Relaxed surfaces of In3Te2Se2 (P-3m1)

Miller indices refer to the conventional cell with roughly a = 4.2 Å, c = 29.1 Å. A slab's termination, or an adsorbate's site, needn't be the most stable one. Unless it was free, the lattice is the bulk crystal's, which may come from another functional.

A (0001) slab (6 In, 4 Se and 4 Te atoms), relaxed in r2SCAN+rVV10 with the first 8 atoms held:
14
Lattice="4.2007 0 0 -2.1004 3.6379 0 0 0 39.839" pbc="T T F"
In 0 0 12.726
Se 2.1 1.213 13.963
Se 0 2.425 16.807
In 0 0 18.044
Se 2.1 1.213 19.669
In 2.1 1.213 22.181
Te 0 2.425 23.6
Te 2.1 1.213 27.016
Te 2.1 1.213 7.176
In 0 2.425 8.592
Se 0 2.425 11.104
In 0 0 28.454
In 0 0 31.224
Te 0 2.425 32.662

A (11-23) slab (54 In, 36 Se and 36 Te atoms), relaxed in r2SCAN+rVV10:
126
Lattice="7.2758 0 0 3.6379 29.5937 0 0 0 32.2043" pbc="T T F"
Te 8.222 26.147 6.778
Te 1.042 7.382 6.951
Se 4.76 9.865 6.977
Se 6.397 18.87 6.952
In 10.47 27.312 7.657
Te 2.648 1.788 7.885
Se 2.954 17.066 7.91
Te 9.633 21.507 7.992
In 4.227 19.489 8.133
In 0.426 0.314 8.176
In 6.048 8.156 8.306
Te 4.895 5.46 8.589
Se 8.4 12.054 8.572
In 7.649 17.446 8.655
In 3.314 10.762 8.834
In 2.437 6.643 9.145
Te 4.768 25.454 9.086
In 7.217 26.896 9.299
Se 6.312 15.364 9.636
In 3.628 0.035 9.87
In 3.878 16.326 10.232
Te 5.619 21.457 10.195
Te 6.106 1.388 10.254
In 8.318 20.789 10.305
Se 2.324 8.896 10.457
In 7.339 10.981 10.612
Se 4.832 11.906 10.77
Te 1.338 4.676 10.923
Se 8.54 18.295 10.952
In 6.121 5.93 11.073
Se 5.966 8.511 11.059
Te 8.39 25.053 11.182
In 3.581 26.394 11.523
Se 2.448 14.679 11.639
In 7.35 16 12.062
In 3.661 29.129 12.102
Te 2.481 0.904 12.359
In 3.625 10.161 12.414
Se 4.866 17.618 12.387
In 4.685 20.193 12.454
Te 9.534 21.575 12.815
Se 8.516 11.452 12.905
Te 4.932 4.32 13.06
In 2.433 5.59 13.344
Te 4.794 24.625 13.388
Se 6.044 14.284 13.629
In 7.268 25.975 13.627
In 3.652 15.543 13.921
Se 2.381 8.041 14.029
In 7.298 28.683 14.198
Se 8.52 17.129 14.355
Te 6.116 0.463 14.511
In 7.39 9.7 14.54
In 8.397 19.672 14.538
Se 4.928 10.78 14.637
Te 5.919 20.944 14.896
Te 1.358 3.738 15.193
In 6.189 5.063 15.478
Se 2.346 13.77 15.452
Te 8.412 24.228 15.57
In 3.619 25.553 15.815
Se 6.086 7.564 15.902
In 7.264 15.133 15.885
In 3.65 9.094 16.319
Se 4.828 16.663 16.302
In 3.657 28.268 16.39
Te 2.502 -0.001 16.634
In 4.725 19.165 16.727
Se 1.292 10.457 16.752
Te 9.555 20.489 17.012
Te 4.994 3.284 17.308
Se 5.986 13.447 17.568
In 2.516 4.555 17.667
In 3.524 14.527 17.664
Te 4.798 23.764 17.693
Se 2.394 7.098 17.849
In 7.254 25.137 18.007
Se 8.533 16.186 18.175
In 7.262 8.684 18.283
Se 4.869 9.943 18.575
In 7.283 27.846 18.578
Te 9.757 29.196 18.816
In 8.481 18.638 18.86
Te 5.982 19.908 19.144
Se 2.398 12.775 19.299
Te 1.38 2.652 19.389
In 6.229 4.034 19.751
Se 6.048 6.609 19.817
In 7.289 14.066 19.79
Te 8.433 23.323 19.845
In 3.564 8.228 20.142
In 3.615 24.692 20.102
Se 1.19 9.548 20.565
In 3.695 27.427 20.682
Te 6.162 28.768 21.022
Se 4.948 15.717 21.145
In 4.792 18.297 21.131
Se 2.374 5.932 21.252
Te 9.576 19.551 21.282
Se 6.082 12.321 21.434
In 3.575 13.247 21.592
Se 8.59 15.331 21.747
In 2.596 3.439 21.899
Te 4.808 22.839 21.95
Te 5.294 2.771 22.009
In 7.036 7.902 21.973
In 7.286 24.192 22.334
Se 4.602 8.864 22.569
In 7.334 26.925 22.905
In 8.477 17.585 23.059
Te 9.784 28.367 23.118
In 7.6 13.466 23.37
In 3.265 6.781 23.55
Se 2.514 12.173 23.632
Te 6.019 18.767 23.615
In 4.866 16.071 23.898
In 3.212 23.913 24.028
In 6.687 4.738 24.071
Te 1.281 2.72 24.213
Se 7.959 7.161 24.294
Te 8.266 22.439 24.319
In 4.082 26.509 24.547
Se 6.153 14.363 25.227
Se 4.517 5.357 25.252
Te 2.596 16.845 25.253
Te 6.33 27.674 25.426

A (0001) slab (6 In, 4 Se and 4 Te atoms), relaxed in r2SCAN+rVV10:
14
Lattice="4.2007 0 0 -2.1004 3.6379 0 0 0 40.4113" pbc="T T F"
Se 0 2.425 7.171
In 0 0 8.407
Se 2.1 1.213 10.031
In 2.1 1.213 12.544
Te 0 2.425 13.964
Te 2.1 1.213 17.379
In 0 0 18.82
In 0 0 21.591
Te 0 2.425 23.032
Te 2.1 1.213 26.448
In 0 2.425 27.868
Se 0 2.425 30.38
In 0 0 32.004
Se 2.1 1.213 33.24

A (11-22) slab (36 In, 24 Se and 24 Te atoms), relaxed in r2SCAN+rVV10 with the first 32 atoms held:
84
Lattice="7.2758 0 0 0 29.2187 0 0 0 26.4127" pbc="T T F"
Se 1.213 12.598 10.923
In 0 27.243 10.929
In 0 0.768 11.327
Se 6.063 15.413 11.332
Te 2.425 2.193 11.534
In 3.638 16.637 11.51
Se 1.213 18.244 11.744
Te 4.851 5.574 12.025
In 1.213 20.731 12.105
In 2.425 6.978 12.229
Te 6.063 22.135 12.309
Se 2.425 9.464 12.591
In 0 11.072 12.824
Te 1.213 25.516 12.8
Se 4.851 12.296 13.002
In 3.638 26.941 13.007
In 3.638 0.466 13.406
Se 2.425 15.111 13.411
Te 6.063 1.891 13.613
In 0 16.335 13.589
Se 4.851 17.942 13.822
Te 1.213 5.272 14.104
In 4.851 20.429 14.183
In 6.063 6.676 14.308
Te 2.425 21.833 14.387
Se 6.063 9.162 14.669
In 3.638 10.77 14.903
Te 4.851 25.214 14.879
Se 1.213 11.994 15.08
In 0 26.639 15.086
In 0 0.164 15.484
Se 6.063 14.809 15.489
Se 2.728 19.393 6.446
Te 2.568 2.199 6.765
In 0.315 0.565 7.274
Se 1.221 10.174 7.398
Se 6.582 17.631 7.378
Te 4.913 7.31 7.464
Te 5.994 22.024 7.529
In 0.651 20.09 7.732
In 4.011 17.998 8.137
In 2.527 8.282 8.326
Te 1.052 26.963 8.301
Se 4.674 12.064 8.678
In 3.755 1.424 9.085
Se 2.641 15.895 9.134
Te 6.342 2.439 9.247
In 3.54 27.874 9.235
In 6.976 11.102 9.255
Te 1.395 6.085 9.726
In 0.183 16.894 9.693
Te 2.031 22.041 9.783
In 6.059 7.079 9.941
In 4.718 21.359 9.877
Se 4.909 18.838 10.426
Te 4.817 25.791 10.632
In 3.602 11.375 10.892
Se 6.015 9.408 11.042
Se 1.261 17.998 15.37
In 3.674 16.032 15.521
Te 2.458 1.616 15.781
Se 2.367 8.568 15.987
In 2.557 6.048 16.536
In 1.217 20.327 16.471
Te 5.245 5.366 16.63
In 7.093 10.513 16.72
Te 5.881 21.322 16.687
In 0.299 16.305 17.157
Te 0.934 24.967 17.166
In 3.735 28.751 17.178
Se 4.635 11.512 17.278
In 3.521 25.983 17.328
Se 2.601 15.343 17.735
Te 6.224 0.444 18.112
In 4.749 19.125 18.087
In 3.265 9.409 18.276
In 6.625 7.317 18.681
Te 1.282 5.382 18.883
Te 2.363 20.097 18.949
Se 0.694 9.776 19.035
Se 6.055 17.233 19.015
In 6.96 26.842 19.139
Te 4.708 25.208 19.648
Se 4.548 8.014 19.967

A (11-21) slab (36 In, 24 Se and 24 Te atoms), relaxed in r2SCAN+rVV10 with the first 32 atoms held:
84
Lattice="7.2758 0 0 3.6379 28.9913 0 0 0 26.703" pbc="T T F"
In 7.276 11.463 11.064
Se 4.851 12.697 11.154
Se 2.425 15.533 11.36
In 7.276 16.767 11.449
Se 4.851 18.387 11.567
In 4.851 20.893 11.749
Te 9.701 22.309 11.852
Te 4.851 25.716 12.099
In 7.276 27.153 12.204
In 3.638 0.926 12.404
Te 6.063 2.362 12.509
Te 1.213 5.77 12.756
In 6.063 7.185 12.859
Se 6.063 9.691 13.041
In 3.638 11.311 13.159
Se 8.488 12.545 13.248
Se 6.063 15.381 13.455
In 3.638 16.615 13.544
Se 8.488 18.235 13.662
In 8.488 20.741 13.844
Te 6.063 22.157 13.947
Te 8.488 25.564 14.194
In 3.638 27 14.299
In 7.276 0.774 14.499
Te 2.425 2.21 14.604
Te 4.851 5.617 14.851
In 2.425 7.033 14.954
Se 2.425 9.539 15.136
In 7.276 11.159 15.254
Se 4.851 12.393 15.343
Se 2.425 15.229 15.549
In 7.276 16.463 15.639
Se 6.36 19.145 6.197
Te 9.627 21.848 7.085
Se 2.943 17.464 7.258
In 4.291 19.94 7.438
Te 4.606 26.21 7.567
Se 4.956 10.03 7.842
Te 6.293 2.519 7.959
In 7.649 17.888 7.988
Te 1.265 7.101 8.075
In 6.858 27.479 8.26
In 4.053 1.135 8.449
In 6.152 8.123 8.877
Se 8.397 12.081 8.862
Se 6.277 15.859 9.132
Te 5.664 22.027 9.338
In 8.355 21.363 9.479
In 3.378 11.103 9.573
In 3.82 16.891 9.618
Te 8.448 25.844 9.92
In 3.644 27.277 9.99
In 7.247 1.091 10.201
Se 8.548 18.887 10.212
Te 2.448 2.515 10.32
Te 4.999 6.082 10.447
In 2.4 7.131 10.57
Se 2.342 9.551 11.451
Se 4.934 18.375 15.252
In 4.876 20.795 16.133
Te 9.553 21.844 16.256
Te 4.828 25.411 16.383
Se 6.004 9.039 16.491
In 7.305 26.836 16.502
In 3.632 0.649 16.713
Te 6.104 2.082 16.783
In 3.456 11.035 17.085
In 3.898 16.823 17.13
In 6.197 6.564 17.224
Te 1.611 5.899 17.365
Se 8.274 12.067 17.571
Se 6.155 15.845 17.841
In 8.399 19.803 17.826
In 10.499 26.791 18.254
In 0.418 0.447 18.443
Te 6.011 20.825 18.628
In 6.902 10.038 18.715
Te 8.258 25.407 18.744
Se 2.32 17.896 18.861
Te 2.67 1.716 19.136
In 2.985 7.986 19.265
Se 4.332 10.462 19.445
Te 4.925 6.079 19.618
Se 8.191 8.781 20.506

A (11-21) slab (54 In, 36 Se and 36 Te atoms), relaxed in r2SCAN+rVV10 with the first 32 atoms held:
126
Lattice="7.2758 0 0 3.6379 28.9913 0 0 0 32.9875" pbc="T T F"
Te 8.488 25.564 14.194
In 3.638 27 14.299
In 7.276 0.774 14.499
Te 2.425 2.21 14.604
Te 4.851 5.617 14.851
In 2.425 7.033 14.954
Se 2.425 9.539 15.136
In 7.276 11.159 15.254
Se 4.851 12.393 15.343
Se 2.425 15.229 15.549
In 7.276 16.463 15.639
Se 4.851 18.083 15.757
In 4.851 20.589 15.939
Te 9.701 22.004 16.042
Te 4.851 25.412 16.289
In 7.276 26.848 16.393
In 3.638 0.621 16.594
Te 6.063 2.058 16.699
Te 1.213 5.465 16.946
In 6.063 6.881 17.049
Se 6.063 9.386 17.231
In 3.638 11.007 17.349
Se 8.488 12.241 17.438
Se 6.063 15.077 17.644
In 3.638 16.311 17.734
Se 8.488 17.931 17.852
In 8.488 20.437 18.034
Te 6.063 21.852 18.136
Te 8.488 25.259 18.384
In 3.638 26.696 18.488
In 7.276 0.469 18.689
Te 2.425 1.906 18.793
Se 6.444 19.024 6.306
Te 9.659 21.76 6.972
In 4.314 19.853 7.424
Te 4.612 26.234 7.449
Se 3.014 17.414 7.521
Se 4.529 9.755 7.607
Te 6.315 2.593 7.85
Te 1.272 6.94 8.044
In 6.834 27.557 8.141
In 7.711 17.893 8.203
In 4.084 1.195 8.341
In 6.663 8.843 8.651
Se 7.959 11.264 9.02
Te 5.675 22.088 9.152
In 8.369 21.426 9.382
Se 6.377 15.951 9.46
In 3.266 10.671 9.614
Te 8.432 25.931 9.822
In 3.638 27.344 9.85
In 3.936 16.985 9.913
In 7.289 1.142 10.059
Te 5.244 6.428 10.162
Te 2.495 2.543 10.257
Se 8.583 19.045 10.365
In 2.54 7.01 10.492
Se 4.67 12.401 11.114
In 7.117 11.276 11.49
Se 2.475 15.548 11.517
Se 2.353 9.323 11.637
In 4.766 21.127 11.564
Te 9.613 22.55 11.742
In 7.374 16.952 11.782
Se 4.897 18.56 11.855
Te 4.8 25.804 11.985
In 7.271 27.152 12.155
In 3.66 0.959 12.359
Te 6.123 2.33 12.406
Te 1.325 5.645 12.724
In 6.131 6.989 12.705
Se 6.046 9.529 13.245
In 3.629 11.211 13.29
Se 8.483 12.575 13.295
Se 6.063 15.38 13.499
In 3.66 16.683 13.672
In 8.484 20.887 13.709
Se 8.549 18.332 13.908
Te 5.996 22.176 13.887
Te 4.917 5.294 19.1
Se 2.365 9.138 19.079
In 2.43 6.582 19.278
In 7.254 10.786 19.316
Se 4.85 12.09 19.489
Se 2.43 14.895 19.693
In 7.285 16.259 19.698
Se 4.868 17.94 19.743
In 4.783 20.48 20.283
Te 9.589 21.825 20.263
Te 4.791 25.14 20.582
In 7.254 26.511 20.629
In 3.643 0.318 20.833
Te 6.113 1.665 21.003
Se 6.016 8.91 21.133
Te 1.301 4.919 21.246
In 3.54 10.517 21.206
In 6.148 6.342 21.424
Se 8.561 18.147 21.35
Se 8.439 11.922 21.471
In 3.797 16.194 21.498
Se 6.244 15.069 21.873
In 8.373 20.46 22.495
Se 2.331 8.425 22.622
Te 8.419 24.927 22.731
Te 5.67 21.042 22.825
In 3.625 26.327 22.928
In 7.275 0.125 23.138
In 6.978 10.485 23.075
Te 2.482 1.539 23.165
In 7.648 16.799 23.373
Se 4.537 11.519 23.527
In 2.545 6.043 23.605
Te 5.239 5.382 23.836
Se 2.955 16.206 23.967
In 4.251 18.626 24.336
In 6.83 26.274 24.646
In 3.203 9.577 24.784
In 7.717 28.904 24.847
Te 9.641 20.529 24.944
Te 4.599 24.877 25.137
Se 6.384 17.715 25.381
Te 6.302 1.236 25.538
Se 7.9 10.055 25.466
In 6.6 7.616 25.563
Te 1.254 5.71 26.016
Se 4.47 8.446 26.681

A (11-21) slab (36 In, 24 Se and 24 Te atoms), relaxed in r2SCAN+rVV10 with the first 32 atoms held:
84
Lattice="7.2758 0 0 3.6379 28.9913 0 0 0 26.6615" pbc="T T F"
In 8.488 20.741 11.009
Te 6.063 22.157 11.112
Te 8.488 25.564 11.36
In 3.638 27 11.464
In 7.276 0.774 11.665
Te 2.425 2.21 11.769
Te 4.851 5.617 12.017
In 2.425 7.033 12.12
Se 2.425 9.539 12.302
In 7.276 11.159 12.419
Se 4.851 12.393 12.509
Se 2.425 15.229 12.715
In 7.276 16.463 12.804
Se 4.851 18.083 12.922
In 4.851 20.589 13.104
Te 9.701 22.004 13.207
Te 4.851 25.412 13.455
In 7.276 26.848 13.559
In 3.638 0.621 13.76
Te 6.063 2.058 13.864
Te 1.213 5.465 14.112
In 6.063 6.881 14.214
Se 6.063 9.386 14.396
In 3.638 11.007 14.514
Se 8.488 12.241 14.604
Se 6.063 15.077 14.81
In 3.638 16.311 14.899
Se 8.488 17.931 15.017
In 8.488 20.437 15.199
Te 6.063 21.852 15.302
Te 8.488 25.259 15.549
In 3.638 26.696 15.654
Te 8.255 26.098 6.834
Se 8.219 9.617 6.861
Te 2.68 2.386 7.22
Te 4.948 6.793 7.349
In 10.5 27.383 7.523
In 0.424 1.035 7.716
Se 6.125 18.72 7.845
In 2.991 8.607 7.979
Se 4.353 11.099 8.161
Se 2.681 16.382 8.517
Te 9.689 21.335 8.595
In 6.912 10.552 8.825
In 4.869 20.378 9.222
Te 4.824 25.742 9.172
In 7.668 17.24 9.267
In 7.299 27.165 9.261
In 3.64 0.976 9.463
Te 6.11 2.408 9.6
Te 1.617 6.3 9.553
In 6.19 6.891 9.806
Se 8.299 12.38 10.269
In 3.473 11.268 10.578
Se 6.178 15.428 10.583
In 3.754 16.519 10.835
Se 6 9.246 10.881
Se 8.651 18.313 11.474
Se 2.366 8.895 15.765
In 7.271 0.49 15.956
Te 2.473 1.904 16.063
In 7.121 10.835 16.345
Se 4.905 18.218 16.443
In 2.549 6.405 16.481
Te 5.254 5.783 16.65
In 7.43 16.208 16.735
Se 4.666 11.898 16.824
Se 2.605 15.095 17.057
In 4.738 20.587 17.514
In 6.839 26.548 17.458
In 4.034 0.206 17.691
Te 9.304 21.155 17.77
Te 4.581 25.175 17.879
In 3.271 9.888 17.991
Te 6.292 1.459 18.408
In 6.619 7.84 18.544
In 4.002 16.912 18.502
Se 7.986 10.334 18.721
Te 1.307 5.96 18.9
Se 6.561 16.35 19.156
In 7.928 18.835 19.359
Se 4.575 8.679 19.8
Te 5.97 20.643 19.977
Se 2.702 17.838 20.474

A (11-21) slab (54 In, 36 Se and 36 Te atoms), relaxed in r2SCAN+rVV10 with the first 32 atoms held:
126
Lattice="7.2758 0 0 3.6379 28.9913 0 0 0 32.946" pbc="T T F"
In 6.063 6.881 14.214
Se 6.063 9.386 14.396
In 3.638 11.007 14.514
Se 8.488 12.241 14.604
Se 6.063 15.077 14.81
In 3.638 16.311 14.899
Se 8.488 17.931 15.017
In 8.488 20.437 15.199
Te 6.063 21.852 15.302
Te 8.488 25.259 15.549
In 3.638 26.696 15.654
In 7.276 0.469 15.855
Te 2.425 1.906 15.959
Te 4.851 5.313 16.206
In 2.425 6.728 16.309
Se 2.425 9.234 16.491
In 7.276 10.855 16.609
Se 4.851 12.088 16.699
Se 2.425 14.925 16.905
In 7.276 16.158 16.994
Se 4.851 17.779 17.112
In 4.851 20.285 17.294
Te 9.701 21.7 17.397
Te 4.851 25.107 17.644
In 7.276 26.544 17.749
In 3.638 0.317 17.949
Te 6.063 1.754 18.054
Te 1.213 5.161 18.301
In 6.063 6.576 18.404
Se 6.063 9.082 18.586
In 3.638 10.703 18.704
Se 8.488 11.936 18.793
Te 8.242 26.094 6.672
Se 8.184 9.653 6.861
Te 2.653 2.428 7.052
Te 4.935 6.835 7.292
In 10.486 27.372 7.386
Se 6.379 18.874 7.541
In 0.426 1.026 7.556
In 3.033 8.721 7.905
Se 4.333 11.14 8.283
Te 9.664 21.63 8.389
Se 2.942 17.176 8.718
In 4.235 19.618 8.691
In 6.916 10.551 8.873
Te 4.802 25.724 9.031
In 7.247 27.194 9.067
In 3.641 0.994 9.264
Te 6.113 2.412 9.445
Te 1.63 6.301 9.383
In 7.632 17.669 9.398
In 6.206 6.881 9.742
Se 8.304 12.291 10.377
Se 6.231 15.731 10.617
Te 5.683 21.773 10.561
In 3.478 11.175 10.745
In 8.391 21.16 10.792
Se 6.014 9.19 10.892
In 3.78 16.798 11.162
Te 8.412 25.613 11.175
In 3.602 26.988 11.306
In 7.286 0.788 11.509
Te 2.46 2.19 11.601
Se 8.549 18.702 11.596
In 2.532 6.881 11.915
Te 4.983 5.506 11.962
Se 2.426 9.411 12.48
In 7.271 11.069 12.544
Se 4.864 12.446 12.554
Se 2.419 15.213 12.729
In 7.278 16.557 12.95
In 4.778 20.827 12.982
Se 4.862 18.235 13.158
Te 9.592 22.16 13.212
Te 4.82 25.465 13.371
In 7.292 26.842 13.482
In 3.616 0.637 13.682
Te 6.095 2.006 13.783
Te 1.253 5.518 14.047
Se 6.059 14.784 18.946
In 3.649 16.1 18.976
Se 8.539 17.761 18.981
In 8.491 20.261 19.551
Te 5.996 21.554 19.554
Te 8.435 25.012 19.839
In 3.628 26.378 19.882
In 7.29 0.184 20.096
Te 2.488 1.527 20.267
Te 4.967 4.869 20.406
Se 2.415 8.79 20.452
In 2.498 6.198 20.619
In 7.275 10.472 20.656
Se 4.856 11.816 20.861
Se 2.448 14.658 20.934
In 7.354 16.084 20.886
Se 4.881 17.687 21.044
In 4.745 20.189 21.697
Te 9.599 21.632 21.742
Se 6.006 8.345 22.005
Te 4.83 24.82 21.983
In 7.306 26.211 22.197
In 3.667 0.008 22.405
Te 6.138 1.436 22.423
In 3.493 10.242 22.438
Se 8.569 17.937 22.596
In 3.899 15.851 22.734
In 6.183 5.892 22.812
Se 8.321 11.314 22.982
Se 6.337 14.763 23.041
Te 1.61 5.262 23.05
In 8.363 20.166 23.901
In 10.476 26.113 23.9
In 4.055 28.761 24.095
In 6.915 9.381 24.206
Te 5.661 20.747 24.232
Te 8.258 24.68 24.383
In 7.684 16.486 24.568
Te 2.661 1.045 24.82
In 3.026 7.425 24.896
Se 4.329 9.869 24.88
Te 4.915 5.458 25.221
Se 2.979 15.882 25.166
In 4.277 18.272 25.633
Se 8.172 8.179 26.061
Te 9.634 20.1 26.345
Se 6.418 17.316 26.615
